Relaxed structures from a DFT study of an adlayer of HCOO on Ru(10-11)

They can include metastable forms and reference structures, such as a clean host or a free molecule. Learned potentials proposed many of the starting structures, and made any amorphous part.

A slab (C4H4O8Ru56), relaxed in rev-vdW-DF2 with the first 28 atoms held:
72
Lattice="9.7555 0 0 -4.8777 9.4871 0 0 0 25" pbc="T T F"
Ru 3.493 0 6
Ru 8.371 1.355 6
Ru 3.493 2.711 6
Ru -1.385 4.066 6
Ru 3.493 5.421 6
Ru -1.385 6.777 6
Ru 3.493 8.132 6
Ru 0.866 0 6.343
Ru 5.743 1.355 6.343
Ru 0.866 2.711 6.343
Ru 5.744 4.066 6.343
Ru 0.866 5.421 6.343
Ru 5.744 6.777 6.343
Ru 0.866 8.132 6.343
Ru 7.241 0 8.058
Ru 2.363 1.355 8.058
Ru 7.241 2.711 8.058
Ru 2.363 4.066 8.058
Ru -2.515 5.421 8.058
Ru 2.363 6.777 8.058
Ru -2.515 8.132 8.058
Ru 4.614 0 8.401
Ru -0.264 1.355 8.401
Ru 4.614 2.711 8.401
Ru -0.264 4.066 8.401
Ru 4.614 5.421 8.401
Ru -0.264 6.777 8.401
Ru 4.614 8.132 8.401
Ru 6.107 1.358 10.131
Ru 6.104 4.081 10.134
Ru 1.216 8.134 10.116
Ru 1.225 0.005 10.183
Ru 1.219 2.715 10.186
Ru 1.225 5.433 10.163
Ru 6.104 6.791 10.168
Ru 3.451 1.365 10.483
Ru -1.373 2.717 10.488
Ru 3.448 4.073 10.492
Ru -1.381 5.426 10.481
Ru 3.48 6.799 10.514
Ru -1.416 8.144 10.495
Ru 3.511 9.482 10.508
Ru 5.039 0.017 12.116
Ru 5.036 2.71 12.118
Ru 5.046 5.409 12.129
Ru 0.174 6.797 12.125
Ru 0.129 1.371 12.183
Ru 0.106 4.073 12.179
Ru 4.993 8.115 12.212
Ru 7.203 1.381 12.393
Ru 7.202 4.066 12.394
Ru 2.454 0.004 12.475
Ru 2.455 2.728 12.477
Ru 2.424 5.435 12.469
Ru -2.435 6.748 12.47
Ru 2.349 8.166 12.461
O -0.288 1.579 14.242
O -0.289 3.851 14.246
O 4.867 8.032 14.305
O 2.559 2.961 14.543
O 2.609 5.228 14.537
O -2.214 6.986 14.523
O 2.63 8.3 14.518
O -2.273 9.255 14.523
C -0.376 2.714 14.802
C 3.803 8.174 14.973
C 2.605 4.096 15.104
C -2.235 8.121 15.086
H -0.569 2.712 15.891
H 3.913 8.186 16.073
H 2.655 4.097 16.209
H -2.193 8.123 16.191

A slab (C4H4O8Ru56), relaxed in rev-vdW-DF2 with the first 28 atoms held:
72
Lattice="9.7555 0 0 -4.8777 9.4871 0 0 0 25" pbc="T T F"
Ru 3.493 0 6
Ru 8.371 1.355 6
Ru 3.493 2.711 6
Ru -1.385 4.066 6
Ru 3.493 5.421 6
Ru -1.385 6.777 6
Ru 3.493 8.132 6
Ru 0.866 0 6.343
Ru 5.743 1.355 6.343
Ru 0.866 2.711 6.343
Ru 5.744 4.066 6.343
Ru 0.866 5.421 6.343
Ru 5.744 6.777 6.343
Ru 0.866 8.132 6.343
Ru 7.241 0 8.058
Ru 2.363 1.355 8.058
Ru 7.241 2.711 8.058
Ru 2.363 4.066 8.058
Ru -2.515 5.421 8.058
Ru 2.363 6.777 8.058
Ru -2.515 8.132 8.058
Ru 4.614 0 8.401
Ru -0.264 1.355 8.401
Ru 4.614 2.711 8.401
Ru -0.264 4.066 8.401
Ru 4.614 5.421 8.401
Ru -0.264 6.777 8.401
Ru 4.614 8.132 8.401
Ru 1.231 0.011 10.145
Ru 6.111 1.367 10.142
Ru 6.103 4.074 10.115
Ru 6.112 6.778 10.141
Ru 1.231 8.136 10.148
Ru 1.232 2.725 10.17
Ru 1.234 5.423 10.166
Ru 8.352 0.01 10.497
Ru 3.475 1.362 10.487
Ru -1.388 2.735 10.519
Ru 3.47 4.074 10.494
Ru -1.384 5.413 10.52
Ru 3.473 6.787 10.487
Ru -1.404 8.138 10.497
Ru 5.033 0.009 12.119
Ru 0.183 1.341 12.132
Ru 5.056 2.703 12.12
Ru 5.055 5.438 12.119
Ru 0.183 6.801 12.132
Ru 5.04 8.131 12.12
Ru 0.112 4.072 12.225
Ru 2.406 0.005 12.481
Ru 7.285 1.351 12.477
Ru 2.446 2.71 12.47
Ru 7.225 4.074 12.46
Ru 2.445 5.438 12.469
Ru -2.471 6.798 12.476
Ru 2.408 8.146 12.478
O -0.023 4.093 14.325
O 7.506 1.132 14.547
O 2.638 2.944 14.519
O 7.477 4.075 14.511
O 2.652 5.212 14.518
O -2.241 7.018 14.546
O 2.534 8.355 14.549
O -2.312 9.283 14.549
C -1.107 4.089 14.981
C 2.656 4.078 15.082
C -2.24 8.152 15.112
C 2.61 9.486 15.113
H -1.012 4.098 16.083
H 2.704 4.078 16.187
H -2.166 8.154 16.215
H 2.671 9.483 16.217

A slab (C4H4O8Ru56), relaxed in rev-vdW-DF2 with the first 28 atoms held:
72
Lattice="9.7555 0 0 -4.8777 9.4871 0 0 0 25" pbc="T T F"
Ru 3.493 0 6
Ru 8.371 1.355 6
Ru 3.493 2.711 6
Ru -1.385 4.066 6
Ru 3.493 5.421 6
Ru -1.385 6.777 6
Ru 3.493 8.132 6
Ru 0.866 0 6.343
Ru 5.743 1.355 6.343
Ru 0.866 2.711 6.343
Ru 5.744 4.066 6.343
Ru 0.866 5.421 6.343
Ru 5.744 6.777 6.343
Ru 0.866 8.132 6.343
Ru 7.241 0 8.058
Ru 2.363 1.355 8.058
Ru 7.241 2.711 8.058
Ru 2.363 4.066 8.058
Ru -2.515 5.421 8.058
Ru 2.363 6.777 8.058
Ru -2.515 8.132 8.058
Ru 4.614 0 8.401
Ru -0.264 1.355 8.401
Ru 4.614 2.711 8.401
Ru -0.264 4.066 8.401
Ru 4.614 5.421 8.401
Ru -0.264 6.777 8.401
Ru 4.614 8.132 8.401
Ru 6.116 1.365 10.112
Ru 6.118 4.076 10.121
Ru 1.224 8.137 10.116
Ru 1.219 0.01 10.19
Ru 1.223 2.714 10.185
Ru 1.222 5.426 10.165
Ru 6.108 6.79 10.167
Ru 3.451 1.364 10.476
Ru -1.389 2.715 10.477
Ru 3.458 4.078 10.486
Ru -1.401 5.435 10.488
Ru 3.479 6.795 10.513
Ru -1.413 8.144 10.494
Ru 3.487 9.473 10.508
Ru 5.053 0.028 12.108
Ru 5.064 2.712 12.113
Ru 5.079 5.397 12.125
Ru 0.173 6.79 12.121
Ru 0.165 1.357 12.186
Ru 0.141 4.086 12.162
Ru 4.993 8.118 12.208
Ru 2.46 0.007 12.477
Ru 7.176 1.369 12.479
Ru 2.48 2.732 12.48
Ru 7.211 4.075 12.491
Ru 2.432 5.431 12.466
Ru -2.436 6.779 12.468
Ru 2.341 8.137 12.456
O 8.668 1.516 13.987
O -1.015 3.828 13.993
C -0.448 2.65 14.181
O 4.861 8.067 14.306
O 2.673 5.245 14.541
O -2.21 7.001 14.522
O 2.612 8.233 14.51
O -2.276 9.268 14.53
O 2.659 2.978 14.556
H 0.408 2.613 14.867
C 3.787 8.158 14.971
C 2.717 4.116 15.112
C -2.238 8.132 15.091
H 3.89 8.171 16.071
H 2.82 4.122 16.213
H -2.203 8.131 16.195

A slab (C5H5O10Ru56), relaxed in rev-vdW-DF2 with the first 28 atoms held:
76
Lattice="9.7555 0 0 -4.8777 9.4871 0 0 0 25" pbc="T T F"
Ru 3.493 0 6
Ru 8.371 1.355 6
Ru 3.493 2.711 6
Ru -1.385 4.066 6
Ru 3.493 5.421 6
Ru -1.385 6.777 6
Ru 3.493 8.132 6
Ru 0.866 0 6.343
Ru 5.743 1.355 6.343
Ru 0.866 2.711 6.343
Ru 5.744 4.066 6.343
Ru 0.866 5.421 6.343
Ru 5.744 6.777 6.343
Ru 0.866 8.132 6.343
Ru 7.241 0 8.058
Ru 2.363 1.355 8.058
Ru 7.241 2.711 8.058
Ru 2.363 4.066 8.058
Ru -2.515 5.421 8.058
Ru 2.363 6.777 8.058
Ru -2.515 8.132 8.058
Ru 4.614 0 8.401
Ru -0.264 1.355 8.401
Ru 4.614 2.711 8.401
Ru -0.264 4.066 8.401
Ru 4.614 5.421 8.401
Ru -0.264 6.777 8.401
Ru 4.614 8.132 8.401
Ru 1.213 0.012 10.129
Ru 6.096 1.357 10.136
Ru 6.1 4.069 10.128
Ru 6.096 6.789 10.135
Ru 1.225 2.706 10.152
Ru 1.221 5.436 10.164
Ru 1.219 8.149 10.186
Ru 8.356 0.033 10.501
Ru 3.479 1.344 10.502
Ru -1.39 2.706 10.515
Ru 3.467 4.07 10.484
Ru -1.387 5.45 10.516
Ru 3.458 6.784 10.479
Ru -1.375 8.138 10.536
Ru 5.058 2.744 12.115
Ru 0.154 4.07 12.126
Ru 5.032 5.418 12.105
Ru 5.024 8.117 12.119
Ru 4.985 0.041 12.216
Ru 0.129 1.369 12.211
Ru 0.161 6.77 12.222
Ru 7.269 1.381 12.446
Ru 2.438 2.726 12.445
Ru -2.513 9.47 12.434
Ru 7.274 4.091 12.464
Ru 2.453 5.387 12.454
Ru -2.521 6.778 12.461
Ru 2.44 8.139 12.45
O 4.832 0.297 14.295
O 0.044 1.461 14.3
O 0.254 6.814 14.328
O 2.595 0.006 14.483
O 7.544 1.382 14.496
O 2.677 2.889 14.518
O 7.492 4.321 14.536
O 2.636 5.149 14.535
O -2.581 6.564 14.533
O 2.195 7.976 14.494
C 3.75 0.206 14.949
C 8.717 1.432 14.959
C 1.2 7.362 14.972
C 2.691 4.014 15.093
C -2.396 5.45 15.099
H 3.834 0.31 16.047
H 8.818 1.451 16.06
H 1.141 7.301 16.074
H 2.767 4.008 16.197
H -2.351 5.458 16.204

A slab (C5H5O10Ru56), relaxed in rev-vdW-DF2 with the first 28 atoms held:
76
Lattice="9.7555 0 0 -4.8777 9.4871 0 0 0 25" pbc="T T F"
Ru 3.493 0 6
Ru 8.371 1.355 6
Ru 3.493 2.711 6
Ru -1.385 4.066 6
Ru 3.493 5.421 6
Ru -1.385 6.777 6
Ru 3.493 8.132 6
Ru 0.866 0 6.343
Ru 5.743 1.355 6.343
Ru 0.866 2.711 6.343
Ru 5.744 4.066 6.343
Ru 0.866 5.421 6.343
Ru 5.744 6.777 6.343
Ru 0.866 8.132 6.343
Ru 7.241 0 8.058
Ru 2.363 1.355 8.058
Ru 7.241 2.711 8.058
Ru 2.363 4.066 8.058
Ru -2.515 5.421 8.058
Ru 2.363 6.777 8.058
Ru -2.515 8.132 8.058
Ru 4.614 0 8.401
Ru -0.264 1.355 8.401
Ru 4.614 2.711 8.401
Ru -0.264 4.066 8.401
Ru 4.614 5.421 8.401
Ru -0.264 6.777 8.401
Ru 4.614 8.132 8.401
Ru 6.092 1.35 10.135
Ru 6.096 4.069 10.124
Ru 6.096 6.799 10.138
Ru 1.21 0.009 10.153
Ru 1.217 2.71 10.173
Ru 1.211 5.435 10.179
Ru 1.212 8.149 10.156
Ru 8.369 0.007 10.534
Ru 3.473 1.347 10.504
Ru -1.369 2.702 10.501
Ru 3.442 4.074 10.481
Ru -1.382 5.437 10.486
Ru 3.456 6.803 10.501
Ru -1.377 8.158 10.499
Ru 5.041 2.736 12.111
Ru 5.035 5.408 12.105
Ru 5.014 0.03 12.204
Ru 0.141 1.364 12.208
Ru 0.109 4.087 12.177
Ru 0.129 6.772 12.174
Ru 5.006 8.108 12.205
Ru 7.199 4.088 12.379
Ru -2.52 6.749 12.385
Ru -2.464 9.463 12.442
Ru 7.273 1.415 12.451
Ru 2.451 2.727 12.454
Ru 2.452 5.41 12.463
Ru 2.407 8.134 12.451
O -0.286 6.593 14.238
O 4.943 0.124 14.283
O 0.07 1.401 14.289
O -0.268 4.323 14.255
O 4.942 7.83 14.291
O 7.582 1.647 14.503
O 2.639 2.916 14.523
O 2.605 5.181 14.541
O 2.7 8.089 14.502
O -2.175 9.328 14.488
C -0.365 5.463 14.805
C -1.002 9.467 14.947
C 8.764 1.584 14.952
C 3.865 7.887 14.955
C 2.648 4.041 15.096
H -0.555 5.472 15.895
H -0.87 1.691 16.047
H 3.956 7.751 16.049
H -0.895 9.466 16.047
H 2.709 4.033 16.201

A slab (C5H5O10Ru56), relaxed in rev-vdW-DF2 with the first 28 atoms held:
76
Lattice="9.7555 0 0 -4.8777 9.4871 0 0 0 25" pbc="T T F"
Ru 3.493 0 6
Ru 8.371 1.355 6
Ru 3.493 2.711 6
Ru -1.385 4.066 6
Ru 3.493 5.421 6
Ru -1.385 6.777 6
Ru 3.493 8.132 6
Ru 0.866 0 6.343
Ru 5.743 1.355 6.343
Ru 0.866 2.711 6.343
Ru 5.744 4.066 6.343
Ru 0.866 5.421 6.343
Ru 5.744 6.777 6.343
Ru 0.866 8.132 6.343
Ru 7.241 0 8.058
Ru 2.363 1.355 8.058
Ru 7.241 2.711 8.058
Ru 2.363 4.066 8.058
Ru -2.515 5.421 8.058
Ru 2.363 6.777 8.058
Ru -2.515 8.132 8.058
Ru 4.614 0 8.401
Ru -0.264 1.355 8.401
Ru 4.614 2.711 8.401
Ru -0.264 4.066 8.401
Ru 4.614 5.421 8.401
Ru -0.264 6.777 8.401
Ru 4.614 8.132 8.401
Ru 1.218 0.011 10.137
Ru 1.214 2.72 10.104
Ru 1.221 5.423 10.116
Ru 6.095 1.363 10.187
Ru 6.098 4.079 10.183
Ru 6.102 6.772 10.154
Ru 1.216 8.144 10.161
Ru 8.338 0.008 10.475
Ru 3.505 1.359 10.539
Ru 8.329 2.721 10.481
Ru 3.504 4.067 10.541
Ru -1.412 5.43 10.477
Ru 3.488 6.76 10.503
Ru -1.404 8.157 10.507
Ru 0.162 1.363 12.105
Ru 0.176 4.068 12.105
Ru 0.164 6.749 12.11
Ru 5.003 8.15 12.111
Ru 4.984 2.718 12.224
Ru 5.013 5.458 12.214
Ru 0.152 9.471 12.217
Ru -2.438 6.801 12.448
Ru 2.418 8.13 12.437
Ru 7.353 1.386 12.458
Ru 2.338 2.702 12.457
Ru 7.345 4.084 12.46
Ru 2.361 5.429 12.463
Ru -2.529 9.48 12.456
O 4.853 2.676 14.317
O 4.912 5.717 14.297
O 0.184 9.274 14.322
O 7.513 1.629 14.522
O 2.601 2.576 14.507
O 7.493 3.895 14.513
O 2.67 5.477 14.517
O -2.273 7.007 14.509
O 2.196 8.251 14.5
O -2.679 9.235 14.523
C 3.774 2.562 14.97
C 3.837 5.669 14.964
C 1.159 8.797 14.975
C 7.494 2.767 15.083
C -2.493 8.114 15.082
H 3.873 2.451 16.067
H 3.932 5.806 16.058
H 1.088 8.852 16.078
H 7.505 2.772 16.188
H -2.524 8.1 16.188

A slab (C5H5O10Ru56), relaxed in rev-vdW-DF2 with the first 28 atoms held:
76
Lattice="9.7555 0 0 -4.8777 9.4871 0 0 0 25" pbc="T T F"
Ru 3.493 0 6
Ru 8.371 1.355 6
Ru 3.493 2.711 6
Ru -1.385 4.066 6
Ru 3.493 5.421 6
Ru -1.385 6.777 6
Ru 3.493 8.132 6
Ru 0.866 0 6.343
Ru 5.743 1.355 6.343
Ru 0.866 2.711 6.343
Ru 5.744 4.066 6.343
Ru 0.866 5.421 6.343
Ru 5.744 6.777 6.343
Ru 0.866 8.132 6.343
Ru 7.241 0 8.058
Ru 2.363 1.355 8.058
Ru 7.241 2.711 8.058
Ru 2.363 4.066 8.058
Ru -2.515 5.421 8.058
Ru 2.363 6.777 8.058
Ru -2.515 8.132 8.058
Ru 4.614 0 8.401
Ru -0.264 1.355 8.401
Ru 4.614 2.711 8.401
Ru -0.264 4.066 8.401
Ru 4.614 5.421 8.401
Ru -0.264 6.777 8.401
Ru 4.614 8.132 8.401
Ru 1.218 2.707 10.136
Ru 1.22 5.43 10.122
Ru 1.206 0.013 10.18
Ru 6.081 1.356 10.151
Ru 6.084 4.068 10.173
Ru 6.09 6.791 10.175
Ru 1.207 8.151 10.16
Ru 8.368 0.01 10.531
Ru 3.5 1.352 10.493
Ru 8.334 2.698 10.501
Ru 3.496 4.069 10.495
Ru -1.434 5.422 10.479
Ru 3.517 6.796 10.502
Ru -1.417 8.15 10.494
Ru 0.156 4.088 12.103
Ru 0.145 6.744 12.1
Ru 0.105 1.406 12.209
Ru 4.995 2.727 12.178
Ru 4.98 5.414 12.184
Ru 5.01 8.134 12.218
Ru 0.123 9.473 12.201
Ru 2.384 0.034 12.443
Ru 7.269 1.367 12.43
Ru 2.351 2.741 12.387
Ru 2.32 5.422 12.382
Ru -2.426 6.761 12.444
Ru 2.365 8.096 12.445
Ru 7.325 4.086 12.453
O 4.611 2.918 14.234
O -0.024 1.76 14.3
O 4.633 5.19 14.255
O 5.042 8.226 14.305
O 0.11 9.341 14.279
O 7.499 1.44 14.492
O 7.498 4.293 14.534
O -2.236 6.556 14.52
O 1.991 8.097 14.5
O -2.774 9.387 14.485
C 4.537 4.049 14.802
C 8.652 1.675 14.957
C 0.997 8.743 14.951
C -3.771 8.768 14.956
C -2.22 5.43 15.093
H 4.353 4.038 15.892
H 0.882 8.778 16.05
H 8.727 1.819 16.051
H -3.837 8.701 16.057
H -2.156 5.436 16.198

A slab (C6H6O12Ru56), relaxed in rev-vdW-DF2 with the first 28 atoms held:
80
Lattice="9.7555 0 0 -4.8777 9.4871 0 0 0 25" pbc="T T F"
Ru 3.493 0 6
Ru 8.371 1.355 6
Ru 3.493 2.711 6
Ru -1.385 4.066 6
Ru 3.493 5.421 6
Ru -1.385 6.777 6
Ru 3.493 8.132 6
Ru 0.866 0 6.343
Ru 5.743 1.355 6.343
Ru 0.866 2.711 6.343
Ru 5.744 4.066 6.343
Ru 0.866 5.421 6.343
Ru 5.744 6.777 6.343
Ru 0.866 8.132 6.343
Ru 7.241 0 8.058
Ru 2.363 1.355 8.058
Ru 7.241 2.711 8.058
Ru 2.363 4.066 8.058
Ru -2.515 5.421 8.058
Ru 2.363 6.777 8.058
Ru -2.515 8.132 8.058
Ru 4.614 0 8.401
Ru -0.264 1.355 8.401
Ru 4.614 2.711 8.401
Ru -0.264 4.066 8.401
Ru 4.614 5.421 8.401
Ru -0.264 6.777 8.401
Ru 4.614 8.132 8.401
Ru 6.085 1.359 10.107
Ru 6.083 6.782 10.148
Ru 1.213 8.135 10.13
Ru 1.217 0.005 10.169
Ru 1.214 2.72 10.174
Ru 6.087 4.079 10.15
Ru 1.208 5.438 10.172
Ru 8.38 0.009 10.535
Ru 3.457 1.359 10.476
Ru -1.369 2.716 10.524
Ru 3.465 4.091 10.486
Ru -1.383 5.431 10.518
Ru 3.496 6.789 10.515
Ru -1.407 8.121 10.491
Ru 5.056 0.021 12.104
Ru 5.036 2.684 12.093
Ru 0.114 1.366 12.213
Ru 0.135 4.073 12.209
Ru 5.002 5.401 12.192
Ru 0.114 6.829 12.199
Ru 5.013 8.136 12.204
Ru 2.464 0.018 12.442
Ru 7.232 1.368 12.447
Ru 2.469 2.7 12.438
Ru 7.248 4.06 12.429
Ru 2.387 5.426 12.427
Ru -2.473 6.782 12.416
Ru 2.398 8.145 12.443
O 0.003 1.43 14.305
O 0.138 4.205 14.303
O 4.954 5.209 14.276
O -0.016 7.171 14.272
O 4.957 8.043 14.277
O 2.674 0.222 14.503
O 7.504 1.439 14.504
O 2.686 2.485 14.506
O 6.923 4.118 14.486
O 2.128 5.27 14.47
O -2.245 6.854 14.476
O 2.703 8.027 14.49
C 1.108 4.704 14.949
C 5.888 4.68 14.945
C -1.091 7.086 14.934
C 3.882 7.956 14.938
C 8.68 1.501 14.961
C 2.688 1.352 15.071
H 5.777 4.702 16.045
H -1.006 7.227 16.028
H 3.991 7.819 16.031
H 8.779 1.615 16.058
H 1.045 4.643 16.052
H 2.731 1.349 16.176

A slab (C6H6O12Ru56), relaxed in rev-vdW-DF2 with the first 28 atoms held:
80
Lattice="9.7555 0 0 -4.8777 9.4871 0 0 0 25" pbc="T T F"
Ru 3.493 0 6
Ru 8.371 1.355 6
Ru 3.493 2.711 6
Ru -1.385 4.066 6
Ru 3.493 5.421 6
Ru -1.385 6.777 6
Ru 3.493 8.132 6
Ru 0.866 0 6.343
Ru 5.743 1.355 6.343
Ru 0.866 2.711 6.343
Ru 5.744 4.066 6.343
Ru 0.866 5.421 6.343
Ru 5.744 6.777 6.343
Ru 0.866 8.132 6.343
Ru 7.241 0 8.058
Ru 2.363 1.355 8.058
Ru 7.241 2.711 8.058
Ru 2.363 4.066 8.058
Ru -2.515 5.421 8.058
Ru 2.363 6.777 8.058
Ru -2.515 8.132 8.058
Ru 4.614 0 8.401
Ru -0.264 1.355 8.401
Ru 4.614 2.711 8.401
Ru -0.264 4.066 8.401
Ru 4.614 5.421 8.401
Ru -0.264 6.777 8.401
Ru 4.614 8.132 8.401
Ru 6.087 1.349 10.139
Ru 6.087 4.072 10.114
Ru 6.086 6.791 10.144
Ru 1.204 0.004 10.174
Ru 1.21 2.711 10.165
Ru 1.211 5.43 10.172
Ru 1.205 8.142 10.171
Ru 8.369 0.006 10.524
Ru 3.472 1.336 10.495
Ru -1.376 2.711 10.529
Ru 3.45 4.065 10.47
Ru -1.383 5.415 10.517
Ru 3.465 6.798 10.483
Ru -1.386 8.13 10.515
Ru 5.015 2.722 12.091
Ru 5.021 5.397 12.084
Ru 4.997 0.013 12.201
Ru 0.146 1.372 12.207
Ru 0.129 4.082 12.194
Ru 0.116 6.745 12.188
Ru 4.985 8.103 12.196
Ru 2.388 0.001 12.438
Ru 7.262 1.393 12.434
Ru 2.466 2.74 12.439
Ru 7.213 4.068 12.428
Ru 2.467 5.433 12.44
Ru -2.521 6.765 12.423
Ru 2.375 8.139 12.437
O 0.198 1.365 14.29
O 0.02 4.255 14.277
O -0.068 6.514 14.254
O 4.876 7.771 14.267
O 0.109 9.411 14.276
O 2.123 0.193 14.487
O 7.193 1.645 14.507
O 2.763 2.983 14.503
O 6.992 3.898 14.513
O 2.798 5.249 14.505
O -2.873 6.748 14.48
O 2.063 8.28 14.472
C -0.09 5.39 14.828
C 5.806 7.229 14.934
C 1.036 8.854 14.935
C 1.131 0.829 14.95
C 7.054 2.765 15.074
C 2.849 4.114 15.064
H -0.222 5.399 15.926
H 5.653 7.169 16.028
H 0.933 8.876 16.035
H 1.067 0.917 16.051
H 6.969 2.753 16.178
H 2.993 4.111 16.162

A slab (C6H6O12Ru56), relaxed in rev-vdW-DF2 with the first 28 atoms held:
80
Lattice="9.7555 0 0 -4.8777 9.4871 0 0 0 25" pbc="T T F"
Ru 3.493 0 6
Ru 8.371 1.355 6
Ru 3.493 2.711 6
Ru -1.385 4.066 6
Ru 3.493 5.421 6
Ru -1.385 6.777 6
Ru 3.493 8.132 6
Ru 0.866 0 6.343
Ru 5.743 1.355 6.343
Ru 0.866 2.711 6.343
Ru 5.744 4.066 6.343
Ru 0.866 5.421 6.343
Ru 5.744 6.777 6.343
Ru 0.866 8.132 6.343
Ru 7.241 0 8.058
Ru 2.363 1.355 8.058
Ru 7.241 2.711 8.058
Ru 2.363 4.066 8.058
Ru -2.515 5.421 8.058
Ru 2.363 6.777 8.058
Ru -2.515 8.132 8.058
Ru 4.614 0 8.401
Ru -0.264 1.355 8.401
Ru 4.614 2.711 8.401
Ru -0.264 4.066 8.401
Ru 4.614 5.421 8.401
Ru -0.264 6.777 8.401
Ru 4.614 8.132 8.401
Ru 6.078 4.062 10.127
Ru 6.093 6.788 10.131
Ru 1.204 0.008 10.165
Ru 6.084 1.362 10.169
Ru 1.207 2.716 10.168
Ru 1.211 5.428 10.159
Ru 1.2 8.142 10.155
Ru 8.37 0 10.515
Ru 3.492 1.366 10.512
Ru -1.385 2.715 10.52
Ru 3.47 4.056 10.502
Ru -1.375 5.418 10.502
Ru 3.458 6.798 10.492
Ru -1.39 8.146 10.49
Ru 5.033 5.426 12.104
Ru 0.133 1.353 12.208
Ru 5.029 2.725 12.2
Ru 0.109 4.082 12.201
Ru 0.122 6.788 12.171
Ru 4.988 8.095 12.192
Ru 0.114 9.467 12.185
Ru 7.273 1.358 12.434
Ru 2.415 2.731 12.433
Ru 7.264 4.124 12.416
Ru 2.442 5.42 12.438
Ru -2.519 6.779 12.374
Ru 2.408 8.136 12.427
Ru -2.505 9.474 12.428
O -0.243 6.984 14.243
O 0.142 1.223 14.3
O 5.117 2.72 14.289
O -0.017 4.146 14.287
O 4.869 7.711 14.282
O -0.018 9.235 14.256
O 2.101 0.102 14.484
O 7.024 1.518 14.486
O 2.442 2.953 14.489
O -2.255 4.389 14.487
O 2.673 5.203 14.501
O 2.644 8.07 14.49
C -0.183 8.117 14.814
C 6.023 2.134 14.949
C -1.077 4.315 14.947
C 3.792 7.806 14.946
C 1.089 0.699 14.954
C 2.565 4.072 15.06
H -0.303 8.123 15.912
H -0.965 4.406 16.044
H 3.871 7.645 16.037
H 1.016 0.758 16.056
H 5.93 2.178 16.05
H 2.596 4.063 16.166

A slab (C7H7O14Ru56), relaxed in rev-vdW-DF2 with the first 28 atoms held:
84
Lattice="9.7555 0 0 -4.8777 9.4871 0 0 0 25" pbc="T T F"
Ru 3.493 0 6
Ru 8.371 1.355 6
Ru 3.493 2.711 6
Ru -1.385 4.066 6
Ru 3.493 5.421 6
Ru -1.385 6.777 6
Ru 3.493 8.132 6
Ru 0.866 0 6.343
Ru 5.743 1.355 6.343
Ru 0.866 2.711 6.343
Ru 5.744 4.066 6.343
Ru 0.866 5.421 6.343
Ru 5.744 6.777 6.343
Ru 0.866 8.132 6.343
Ru 7.241 0 8.058
Ru 2.363 1.355 8.058
Ru 7.241 2.711 8.058
Ru 2.363 4.066 8.058
Ru -2.515 5.421 8.058
Ru 2.363 6.777 8.058
Ru -2.515 8.132 8.058
Ru 4.614 0 8.401
Ru -0.264 1.355 8.401
Ru 4.614 2.711 8.401
Ru -0.264 4.066 8.401
Ru 4.614 5.421 8.401
Ru -0.264 6.777 8.401
Ru 4.614 8.132 8.401
Ru 6.075 4.069 10.144
Ru 1.21 5.43 10.147
Ru 1.188 8.136 10.139
Ru 1.202 0.007 10.163
Ru 6.079 1.359 10.157
Ru 1.21 2.718 10.159
Ru 6.08 6.787 10.16
Ru 8.373 0.001 10.508
Ru 3.492 1.366 10.513
Ru -1.381 2.714 10.511
Ru 3.5 4.074 10.521
Ru -1.385 5.423 10.506
Ru 3.496 6.784 10.51
Ru -1.399 8.14 10.5
Ru 0.133 1.375 12.199
Ru 5.029 2.698 12.199
Ru 0.118 4.08 12.179
Ru 5.031 5.418 12.2
Ru 0.115 6.785 12.171
Ru 4.964 8.14 12.21
Ru 0.1 9.456 12.178
Ru 2.371 0.014 12.423
Ru 7.271 1.335 12.412
Ru 2.425 2.747 12.427
Ru 7.301 4.059 12.4
Ru 2.413 5.435 12.419
Ru -2.497 6.795 12.415
Ru 2.385 8.129 12.387
O -0.024 6.944 14.236
O -0.084 9.203 14.239
O 0.172 1.366 14.29
O 5.105 2.578 14.277
O 0.032 4.133 14.255
O 5.15 5.429 14.287
O 4.729 8.143 14.313
O 2.114 0.213 14.47
O 7.014 1.38 14.464
O 2.495 3.023 14.481
O 7.553 4.036 14.474
O 2.481 5.284 14.474
O -2.746 6.71 14.473
O 2.485 8.118 14.454
C -0.107 8.072 14.801
C 1.118 0.831 14.94
C 6.002 1.98 14.931
C -1.025 4.09 14.931
C 6.046 6.037 14.94
C 2.501 4.156 15.041
C 3.64 8.129 14.951
H -0.226 8.068 15.899
H 1.059 0.908 16.042
H 5.895 1.991 16.032
H -0.914 4.102 16.032
H 5.977 5.97 16.042
H 2.534 4.159 16.147
H 3.709 8.128 16.056
